Relaxed structures from a DFT study of As on N's site at the threading screw (c-type) dislocation in GaN (P63mc)

They can include metastable forms and reference structures, such as a clean host or a free molecule. Learned potentials proposed many of the starting structures, and made any amorphous part.

The defect in the dipole's cell (AsGa336N335), relaxed in r2SCAN:
672
Lattice="17.5781 -19.2567 2.5678 20.6375 19.2567 -2.5087 0 0 10.3674" pbc="T T T"
N 15.401 13.273 -1.392
N 16.973 10.524 -1.34
N 23.312 10.569 -1.303
N 24.898 13.331 -1.289
N 20.141 10.552 -1.242
N 18.552 13.311 -1.184
N 21.726 13.325 -1.157
N 23.299 16.093 -0.985
Ga 13.749 8.69 -0.919
Ga 26.519 8.733 -0.886
N 20.126 16.082 -0.939
Ga 15.354 11.433 -0.799
Ga 15.341 5.946 -0.661
Ga 24.906 6.003 -0.683
Ga 16.942 8.695 -0.685
Ga 23.323 8.735 -0.668
Ga 24.926 11.479 -0.73
Ga 20.132 8.717 -0.599
Ga 18.537 11.456 -0.617
Ga 21.731 11.472 -0.595
Ga 16.94 14.203 -0.567
Ga 18.536 5.961 -0.513
Ga 21.724 5.98 -0.517
Ga 20.132 14.21 -0.454
Ga 23.325 14.222 -0.505
Ga 23.308 3.245 -0.358
Ga 16.946 3.211 -0.331
Ga 20.132 3.225 -0.286
N 4.249 3.241 -0.246
Ga 18.531 16.952 -0.227
Ga 21.713 16.963 -0.216
Ga 12.195 0.461 0.019
Ga 15.378 0.466 -0.012
Ga 18.555 0.469 -0.003
Ga 21.716 0.482 0
N 7.495 3.23 0.06
N 32.756 3.168 0.059
N 9.264 0.389 0.234
Ga 2.634 2.289 0.239
Ga 23.373 -2.268 0.364
Ga 5.829 2.287 0.356
Ga 34.439 2.258 0.411
Ga 13.823 -2.285 0.48
N 9.051 5.949 0.501
N 31.222 5.964 0.492
Ga 26.556 -2.256 0.59
Ga 31.168 2.158 0.747
N 29.538 3.217 0.685
N 10.618 8.701 0.692
N 29.656 8.734 0.743
Ga 24.972 -5.028 0.769
N 8.948 -3.146 0.778
N 10.737 3.213 0.806
N 7.431 -5.924 0.922
Ga 12.243 -5.023 0.91
Ga 10.634 -2.244 0.939
Ga 9.05 2.385 0.873
Ga 7.393 5.031 0.873
Ga 32.854 4.999 0.868
N 28.051 5.979 0.934
N 12.219 5.943 0.969
N 13.79 8.694 1.036
Ga 10.65 -7.77 1.146
Ga 26.559 -7.802 1.074
N 31.43 -3.238 1.143
Ga 8.984 7.777 1.147
N 26.481 8.741 1.069
Ga 28.13 -5.053 1.178
N 15.392 11.435 1.154
N 24.898 11.501 1.225
N 5.817 -3.164 1.319
N 26.407 3.252 1.318
Ga 29.699 5.035 1.328
N 15.367 5.919 1.295
N 24.873 5.989 1.271
N 16.961 8.685 1.269
N 23.302 8.735 1.285
N 18.552 11.463 1.336
Ga 29.738 -7.808 1.442
Ga 9.064 -4.984 1.366
N 13.795 3.136 1.435
Ga 10.58 5.022 1.389
N 18.543 5.934 1.442
N 21.714 5.957 1.437
N 20.132 8.71 1.354
N 21.722 11.485 1.358
N 16.979 14.221 1.386
N 23.311 14.254 1.45
Ga 7.479 -7.769 1.502
N 34.529 -3.17 1.534
Ga 29.746 -2.425 1.494
Ga 12.161 7.784 1.534
Ga 28.111 7.814 1.55
N 20.14 14.237 1.499
As 29.694 -0.041 1.644
N 27.893 0.503 1.609
N 16.962 3.166 1.625
N 23.295 3.199 1.598
Ga 13.755 10.532 1.644
Ga 31.351 -5.087 1.684
N 7.165 -0.372 1.665
N 20.135 3.183 1.67
Ga 26.522 10.572 1.718
N 18.555 16.993 1.726
N 21.719 17.002 1.738
Ga 5.879 -5.03 1.788
N 4.172 -0.391 1.811
Ga 28.018 2.394 1.829
Ga 26.497 5.105 1.815
Ga 15.344 7.78 1.837
Ga 24.918 7.832 1.848
Ga 15.373 13.248 1.845
Ga 7.4 -2.253 1.891
N 1.04 -0.411 1.863
N 36.107 -0.416 1.935
N 32.926 -0.349 1.898
N 15.405 0.394 1.944
N 24.895 0.431 1.925
Ga 13.747 5.025 1.865
Ga 16.951 10.522 1.893
Ga 23.33 10.569 1.928
Ga 24.931 13.321 1.94
N 12.247 0.289 1.974
N 18.572 0.418 1.953
N 21.739 0.429 1.956
Ga 18.541 7.79 1.995
Ga 21.731 7.811 1.998
Ga 20.139 10.548 1.988
Ga 18.546 13.283 2.044
Ga 12.225 2.218 2.052
Ga 16.943 5.04 2.093
Ga 23.321 5.072 2.075
Ga 21.736 13.304 2.073
Ga 4.255 -2.28 2.193
Ga 32.916 -2.284 2.165
N 2.625 2.352 2.195
Ga 20.135 5.053 2.156
Ga 23.328 16.057 2.243
N 15.386 -16.034 2.328
N 18.609 -16.023 2.262
N 17.011 -2.339 2.273
N 20.2 -2.328 2.252
N 23.398 -2.323 2.324
Ga 8.807 0.344 2.309
Ga 15.374 2.286 2.313
Ga 24.896 2.331 2.26
N 5.808 2.38 2.306
Ga 20.136 16.039 2.29
N 13.834 -2.363 2.432
Ga 18.551 2.299 2.39
Ga 21.729 2.312 2.384
N 34.459 2.357 2.374
N 16.998 -13.292 2.515
N 20.211 -13.285 2.515
N 18.61 -5.074 2.48
N 21.808 -5.066 2.525
N 18.607 -10.551 2.61
N 17.009 -7.815 2.632
N 20.211 -7.809 2.614
N 15.417 -5.082 2.584
N 26.628 -2.323 2.564
Ga 2.614 0.463 2.597
Ga 5.723 0.474 2.588
N 13.781 -13.303 2.675
N 23.425 -13.29 2.692
N 15.4 -10.557 2.693
N 21.815 -10.547 2.684
N 23.412 -7.803 2.75
N 25.008 -5.053 2.725
Ga 16.995 -0.455 2.695
Ga 20.162 -0.447 2.693
Ga 23.326 -0.431 2.71
Ga 26.478 -0.411 2.713
Ga 34.553 0.451 2.703
Ga 37.684 0.455 2.681
N 31.277 2.511 2.745
Ga 17.013 -16.974 2.815
N 13.811 -7.818 2.8
Ga 13.841 -0.461 2.75
N 8.965 2.27 2.829
N 7.423 5.06 2.826
N 32.864 5.131 2.822
N 25.015 -10.553 2.914
N 12.198 -10.54 2.921
N 12.232 -5.092 2.862
N 10.679 -2.422 2.899
N 26.601 -7.8 3.03
Ga 18.61 -3.204 2.972
Ga 21.794 -3.193 3.002
Ga 31.647 0.679 2.954
Ga 4.207 3.214 2.981
Ga 15.413 -14.231 3.143
Ga 18.607 -14.221 3.068
N 10.61 -7.771 3.103
N 28.2 -5.055 3.138
Ga 15.44 -3.212 3.064
Ga 10.717 -0.536 3.107
N 9.031 7.765 3.105
Ga 21.793 -14.22 3.151
Ga 17.015 -11.473 3.245
Ga 20.201 -11.466 3.243
Ga 17.025 -5.963 3.203
Ga 20.206 -5.954 3.177
Ga 24.992 -3.167 3.163
Ga 15.429 -8.723 3.346
Ga 18.612 -8.714 3.258
Ga 21.796 -8.708 3.32
Ga 23.388 -5.943 3.301
N 9.011 -4.99 3.326
Ga 7.379 3.18 3.272
Ga 32.926 3.279 3.275
N 29.635 5.06 3.287
Ga 13.824 -11.476 3.399
Ga 23.383 -11.469 3.402
N 29.785 -7.802 3.398
Ga 13.852 -5.976 3.386
Ga 12.301 -3.241 3.365
N 10.626 4.97 3.351
Ga 24.973 -8.713 3.533
N 7.434 -7.751 3.459
N 29.929 -2.476 3.472
N 12.203 7.75 3.492
N 28.066 7.808 3.506
Ga 12.239 -8.706 3.577
Ga 26.554 -5.951 3.598
N 31.421 -5.096 3.635
N 13.791 10.525 3.6
Ga 10.649 -11.468 3.694
Ga 10.656 -5.934 3.73
N 5.846 -4.979 3.746
Ga 28.188 -3.217 3.702
Ga 8.979 5.924 3.725
Ga 31.292 5.962 3.72
N 26.487 10.571 3.674
N 27.975 2.295 3.778
N 13.794 4.984 3.823
N 26.457 5.063 3.769
N 15.375 7.761 3.792
N 24.891 7.814 3.802
N 16.967 10.531 3.845
N 15.383 13.295 3.796
Ga 9.064 -8.692 3.907
Ga 28.148 -8.717 3.864
N 7.431 -2.171 3.85
Ga 29.657 3.231 3.884
N 18.552 7.778 3.947
Ga 10.571 8.697 3.919
N 20.14 10.551 3.941
N 23.312 10.568 3.882
N 24.898 13.331 3.895
Ga 29.747 -5.97 4.028
Ga 9.081 -3.165 3.983
N 12.24 2.175 3.997
Ga 10.564 3.136 3.999
N 16.963 5.011 4.047
N 23.3 5.045 4.028
N 21.723 7.798 3.951
Ga 29.701 8.727 3.97
N 18.552 13.307 3.998
N 21.725 13.325 4.027
Ga 7.48 -5.928 4.15
N 32.991 -2.266 4.115
N 4.259 -2.232 4.148
Ga 29.866 -0.652 4.145
N 20.135 5.027 4.109
N 24.871 2.291 4.212
Ga 12.152 5.929 4.196
Ga 28.107 5.983 4.163
N 20.124 16.081 4.245
N 23.298 16.093 4.199
N 15.379 2.245 4.267
N 18.553 2.264 4.344
N 21.722 2.276 4.337
Ga 13.748 8.695 4.264
Ga 26.519 8.735 4.298
Ga 31.389 -3.312 4.4
Ga 15.346 11.446 4.383
Ga 5.9 -3.175 4.544
N 2.656 0.503 4.549
N 5.854 0.536 4.52
Ga 15.341 5.947 4.522
Ga 24.913 5.997 4.504
Ga 16.939 8.699 4.499
Ga 23.324 8.733 4.517
Ga 24.925 11.479 4.454
N 16.972 -0.492 4.649
N 20.152 -0.483 4.647
N 37.696 0.495 4.634
Ga 26.501 3.267 4.552
Ga 20.133 8.717 4.585
Ga 18.537 11.455 4.567
Ga 21.73 11.471 4.589
Ga 16.941 14.197 4.617
N 13.774 -0.51 4.706
N 23.312 -0.478 4.663
N 26.42 -0.463 4.674
N 34.542 0.491 4.656
Ga 13.74 3.198 4.658
Ga 18.537 5.962 4.671
Ga 21.727 5.98 4.667
Ga 20.131 14.209 4.73
Ga 23.324 14.222 4.679
N 17.015 -16.915 4.773
Ga 34.532 -3.239 4.752
Ga 28.042 0.517 4.847
N 31.412 0.46 4.828
Ga 23.319 3.246 4.827
N 18.597 -3.228 4.926
Ga 7.51 -0.404 4.904
N 4.253 3.241 4.938
Ga 16.948 3.212 4.853
Ga 20.137 3.225 4.899
N 18.608 -14.173 5.023
N 15.391 -3.233 5.021
N 21.803 -3.223 4.959
Ga 4.266 -0.45 5.045
Ga 18.526 16.949 4.956
Ga 21.711 16.963 4.968
N 15.412 -14.173 5.099
N 21.803 -14.166 5.104
N 20.212 -5.964 5.131
N 25.016 -3.216 5.125
Ga 1.074 -0.463 5.094
Ga 32.988 -0.533 5.146
N 10.464 -0.406 5.087
Ga 24.882 0.519 5.146
N 17.009 -11.439 5.199
N 20.21 -11.437 5.196
N 18.611 -8.702 5.211
N 17.006 -5.966 5.156
Ga 36.12 -0.477 5.167
Ga 12.196 0.461 5.203
Ga 15.381 0.466 5.172
Ga 18.562 0.47 5.182
Ga 21.733 0.483 5.185
N 7.497 3.23 5.244
N 32.854 3.247 5.23
N 15.407 -8.699 5.3
N 21.815 -8.704 5.274
N 13.796 -5.962 5.342
N 23.419 -5.963 5.258
N 12.166 -3.206 5.328
N 13.812 -11.425 5.353
N 23.411 -11.449 5.356
N 9.264 0.388 5.418
Ga 2.639 2.289 5.423
Ga 18.611 -16.047 5.489
N 12.2 -8.696 5.533
N 25.015 -8.719 5.489
Ga 17.005 -2.285 5.502
Ga 20.192 -2.279 5.479
Ga 23.38 -2.263 5.548
Ga 5.831 2.286 5.54
Ga 15.434 -16.051 5.553
N 26.619 -5.96 5.555
Ga 34.48 2.267 5.603
Ga 17.019 -13.297 5.744
Ga 20.198 -13.294 5.745
N 10.608 -11.45 5.651
N 10.591 -5.932 5.689
Ga 18.61 -5.034 5.71
N 28.253 -3.175 5.656
Ga 13.824 -2.284 5.664
N 9.052 5.948 5.684
N 31.239 5.968 5.681
Ga 18.61 -10.542 5.84
N 28.198 -8.73 5.821
Ga 20.205 -7.787 5.844
Ga 15.426 -5.038 5.814
Ga 21.797 -5.029 5.754
Ga 26.564 -2.246 5.77
N 29.59 3.22 5.833
Ga 13.849 -13.275 5.9
Ga 23.378 -13.302 5.919
Ga 15.43 -10.537 5.923
Ga 21.794 -10.542 5.913
N 9.02 -8.693 5.863
Ga 17.021 -7.788 5.862
Ga 31.286 2.304 5.877
N 10.618 8.699 5.875
N 29.657 8.733 5.927
Ga 13.834 -7.788 6.03
Ga 23.39 -7.786 5.978
N 29.793 -5.959 5.983
Ga 24.978 -5.017 5.955
N 8.948 -3.145 5.962
N 10.739 3.212 5.99
Ga 24.978 -10.555 6.141
Ga 12.241 -10.537 6.148
N 7.431 -5.922 6.106
Ga 12.244 -5.022 6.094
Ga 10.634 -2.243 6.122
Ga 9.051 2.384 6.056
Ga 7.394 5.031 6.057
Ga 32.887 5.035 6.072
N 28.066 5.97 6.119
N 12.22 5.942 6.153
N 13.791 8.692 6.22
Ga 10.651 -7.767 6.33
Ga 26.566 -7.787 6.256
N 31.38 -3.172 6.338
Ga 8.984 7.776 6.331
N 26.485 8.735 6.254
N 15.391 11.434 6.336
Ga 28.149 -5.006 6.356
N 24.9 11.498 6.409
Ga 9.064 -4.983 6.549
N 5.817 -3.163 6.503
N 26.49 3.181 6.506
Ga 29.712 5.026 6.511
N 15.369 5.918 6.479
N 24.896 5.962 6.457
N 16.962 8.684 6.452
N 20.136 8.706 6.538
N 23.31 8.725 6.47
N 18.554 11.46 6.52
N 21.725 11.481 6.542
Ga 29.738 -7.795 6.625
N 13.797 3.135 6.619
Ga 10.581 5.022 6.573
N 18.547 5.932 6.625
N 21.724 5.949 6.621
N 16.982 14.215 6.571
N 23.311 14.253 6.633
Ga 7.478 -7.767 6.685
N 34.533 -3.185 6.709
Ga 29.731 -2.205 6.713
Ga 12.162 7.783 6.717
Ga 28.114 7.807 6.734
N 20.141 14.234 6.683
N 7.165 -0.371 6.849
N 28.252 0.364 6.847
N 16.967 3.164 6.809
N 23.326 3.185 6.784
Ga 13.756 10.529 6.827
Ga 31.326 -5.044 6.864
N 20.147 3.179 6.854
Ga 26.523 10.568 6.902
N 18.554 16.987 6.91
N 21.719 17.001 6.922
Ga 5.878 -5.029 6.972
N 1.036 -0.411 7.048
N 4.17 -0.391 6.995
Ga 28.132 2.302 6.998
Ga 13.749 5.025 7.049
Ga 26.524 5.062 6.99
Ga 15.345 7.778 7.02
Ga 24.927 7.816 7.029
Ga 15.372 13.249 7.022
Ga 7.399 -2.252 7.075
N 32.951 -0.417 7.076
N 36.092 -0.418 7.123
N 15.409 0.393 7.128
N 18.581 0.417 7.137
N 21.764 0.425 7.14
N 24.961 0.412 7.105
Ga 16.952 10.521 7.075
Ga 23.333 10.562 7.111
Ga 24.931 13.319 7.123
N 29.538 -0.282 7.184
N 12.249 0.289 7.158
Ga 12.227 2.218 7.236
Ga 18.543 7.788 7.178
Ga 21.736 7.805 7.182
Ga 20.141 10.544 7.172
Ga 18.548 13.28 7.229
Ga 16.946 5.039 7.277
Ga 20.141 5.05 7.34
Ga 23.333 5.061 7.259
Ga 21.737 13.301 7.256
N 18.619 -16.02 7.445
Ga 4.253 -2.279 7.377
N 20.205 -2.328 7.435
Ga 32.92 -2.322 7.357
Ga 24.936 2.312 7.443
N 2.622 2.352 7.379
Ga 23.328 16.057 7.426
N 15.413 -16.024 7.511
N 17.014 -2.338 7.457
N 23.409 -2.328 7.507
Ga 8.807 0.344 7.494
Ga 15.376 2.286 7.497
N 5.806 2.38 7.489
Ga 20.136 16.038 7.473
N 13.835 -2.362 7.615
Ga 18.558 2.299 7.573
Ga 21.745 2.308 7.566
N 34.446 2.331 7.563
N 17.007 -13.286 7.698
N 20.215 -13.284 7.699
N 18.612 -5.072 7.664
N 21.809 -5.066 7.708
N 26.642 -2.368 7.744
N 18.61 -10.548 7.794
N 17.012 -7.812 7.815
N 20.212 -7.808 7.798
N 15.418 -5.081 7.767
Ga 2.61 0.462 7.781
Ga 5.722 0.474 7.772
Ga 31.403 0.515 7.795
N 31.232 2.416 7.84
N 13.802 -13.279 7.858
N 23.426 -13.29 7.876
N 15.407 -10.548 7.877
N 21.815 -10.547 7.867
N 23.412 -7.805 7.933
N 25.006 -5.059 7.91
Ga 13.843 -0.461 7.934
Ga 17 -0.455 7.878
Ga 26.552 -0.455 7.875
Ga 20.174 -0.447 7.875
Ga 23.359 -0.436 7.893
Ga 34.513 0.432 7.906
Ga 37.672 0.452 7.865
Ga 17.028 -16.972 8.002
N 13.813 -7.815 7.983
N 12.232 -5.091 8.046
N 8.965 2.271 8.013
N 7.421 5.059 8.01
N 32.849 5.065 8.028
N 25.015 -10.555 8.096
N 12.203 -10.535 8.105
N 10.68 -2.422 8.082
N 26.6 -7.808 8.211
Ga 15.442 -3.211 8.248
Ga 18.613 -3.202 8.155
Ga 21.799 -3.192 8.186
Ga 4.204 3.212 8.164
Ga 15.425 -14.223 8.328
Ga 18.612 -14.219 8.253
Ga 21.795 -14.22 8.334
N 10.61 -7.77 8.287
N 28.2 -5.082 8.313
Ga 10.718 -0.536 8.29
N 9.029 7.763 8.289
Ga 17.019 -11.469 8.429
Ga 20.203 -11.465 8.427
Ga 18.614 -8.712 8.441
Ga 17.027 -5.961 8.387
Ga 20.206 -5.953 8.361
Ga 24.995 -3.174 8.355
Ga 15.432 -8.717 8.531
Ga 21.796 -8.709 8.504
Ga 23.387 -5.946 8.485
N 9.011 -4.99 8.51
Ga 12.302 -3.241 8.548
Ga 7.378 3.179 8.456
Ga 32.86 3.179 8.461
N 10.625 4.969 8.534
N 29.631 5.028 8.475
Ga 13.833 -11.463 8.586
Ga 23.383 -11.47 8.585
N 7.434 -7.753 8.643
N 29.785 -7.808 8.582
Ga 13.853 -5.974 8.569
Ga 24.972 -8.717 8.716
N 29.91 -2.472 8.675
N 12.203 7.747 8.675
N 28.067 7.8 8.69
Ga 12.24 -8.703 8.761
Ga 26.552 -5.962 8.776
N 31.414 -5.095 8.813
N 13.794 10.518 8.784
Ga 10.652 -11.463 8.877
Ga 10.656 -5.933 8.913
N 5.846 -4.979 8.93
Ga 28.187 -3.255 8.87
N 26.448 5.066 8.943
Ga 8.978 5.922 8.909
Ga 31.287 5.943 8.902
N 26.488 10.569 8.857
Ga 28.148 -8.72 9.047
N 7.431 -2.171 9.034
N 27.931 2.298 8.954
N 13.793 4.983 9.006
N 15.377 7.759 8.976
N 24.89 7.816 8.982
Ga 9.064 -8.693 9.091
Ga 29.634 3.203 9.089
N 18.553 7.776 9.13
N 21.723 7.798 9.134
Ga 10.57 8.691 9.103
Ga 29.748 -5.979 9.211
Ga 9.081 -3.165 9.166
N 12.238 2.175 9.18
Ga 10.562 3.135 9.182
N 16.963 5.01 9.231
N 23.297 5.043 9.212
Ga 29.702 8.721 9.154
Ga 7.48 -5.929 9.333
N 33.001 -2.296 9.301
N 4.258 -2.232 9.332
Ga 29.701 -0.658 9.252
N 20.134 5.027 9.292
Ga 28.102 5.976 9.346
N 24.855 2.278 9.395
Ga 12.151 5.927 9.38
N 15.377 2.245 9.45
N 18.549 2.263 9.527
N 21.713 2.274 9.519
Ga 31.392 -3.31 9.568
Ga 5.899 -3.176 9.728
N 31.347 0.34 9.693
N 2.651 0.503 9.733
N 5.852 0.536 9.704
Ga 26.466 3.287 9.732
N 16.968 -0.494 9.832
N 20.141 -0.487 9.828
N 23.281 -0.486 9.842
N 26.332 -0.524 9.822
N 37.683 0.491 9.818
Ga 13.738 3.198 9.841
Ga 34.534 -3.244 9.943
N 13.772 -0.511 9.89
N 34.509 0.473 9.857
N 17.01 -16.918 9.959
Ga 27.895 0.555 9.976
N 18.594 -3.23 10.11
N 21.796 -3.228 10.142
Ga 7.508 -0.404 10.088
N 18.605 -14.175 10.207
N 15.389 -3.235 10.204
Ga 4.263 -0.449 10.229
N 15.405 -14.184 10.283
N 21.801 -14.167 10.288
N 17.003 -5.969 10.341
N 20.208 -5.967 10.315
N 25.006 -3.231 10.316
Ga 1.066 -0.462 10.275
Ga 32.897 -0.512 10.254
Ga 36.102 -0.481 10.346
N 10.463 -0.407 10.271
Ga 24.846 0.505 10.333
N 17.005 -11.445 10.383
N 20.208 -11.439 10.38
N 18.608 -8.705 10.395
N 23.413 -5.97 10.441
N 23.408 -11.452 10.539
N 13.804 -11.447 10.541
N 15.403 -8.707 10.485
N 21.812 -8.707 10.458
N 13.795 -5.965 10.526
N 12.165 -3.207 10.512
Ga 15.417 -16.063 10.738
Ga 18.605 -16.05 10.674
N 12.198 -8.703 10.718
N 25.009 -8.728 10.672
N 26.604 -5.984 10.735
Ga 17.003 -2.286 10.686
Ga 20.188 -2.281 10.663
N 10.607 -11.465 10.834
N 28.219 -3.247 10.83
Ga 17.012 -13.304 10.927
Ga 20.195 -13.296 10.928
N 10.591 -5.935 10.873
Ga 18.608 -5.037 10.894
Ga 21.793 -5.032 10.937
Ga 18.607 -10.545 11.024
N 9.021 -8.698 11.047
N 28.195 -8.737 11.005
Ga 17.017 -7.793 11.046
Ga 20.202 -7.789 11.028
Ga 15.424 -5.04 10.998
Ga 13.832 -13.306 11.087
Ga 23.376 -13.304 11.102
Ga 15.423 -10.549 11.107
Ga 21.792 -10.544 11.097
Ga 13.832 -7.792 11.214
Ga 23.386 -7.791 11.162
N 29.794 -5.974 11.171
Ga 24.975 -10.56 11.325
Ga 12.237 -10.546 11.332
